Relaxed surfaces of Cu7Be8Ni2Sn (P4/nmm)

Miller indices refer to the conventional cell with roughly a = 3.7 Å, c = 27.6 Å. A slab's termination, or an adsorbate's site, needn't be the most stable one. Unless it was free, the lattice is the bulk crystal's, which may come from another functional.

A (001) slab (16 Be, 14 Cu, 4 Ni and 2 Sn atoms), relaxed in r2SCAN:
36
Lattice="3.7126 0 0 0 3.7126 0 0 0 39.8448" pbc="T T F"
Sn 0.928 0.928 7.123
Cu 2.784 0.928 9.119
Cu 0.928 2.784 9.119
Be 0.928 0.928 10.5
Be 2.784 2.784 10.538
Ni 2.784 0.928 11.769
Ni 0.928 2.784 11.769
Be 0.928 0.928 13.013
Be 2.784 2.784 13.033
Cu 2.784 0.928 14.417
Cu 0.928 2.784 14.417
Be 0.928 0.928 15.812
Be 2.784 2.784 15.822
Cu 2.784 0.928 17.185
Cu 0.928 2.784 17.185
Be 0.928 0.928 18.545
Be 2.784 2.784 18.534
Cu 2.784 0.928 19.923
Cu 0.928 2.784 19.923
Be 0.928 0.928 21.311
Be 2.784 2.784 21.3
Cu 2.784 0.928 22.66
Cu 0.928 2.784 22.66
Be 0.928 0.928 24.023
Be 2.784 2.784 24.033
Cu 2.784 0.928 25.428
Cu 0.928 2.784 25.428
Be 0.928 0.928 26.812
Be 2.784 2.784 26.832
Ni 2.784 0.928 28.076
Ni 0.928 2.784 28.076
Be 0.928 0.928 29.306
Be 2.784 2.784 29.345
Cu 2.784 0.928 30.725
Cu 0.928 2.784 30.725
Sn 2.784 2.784 32.721
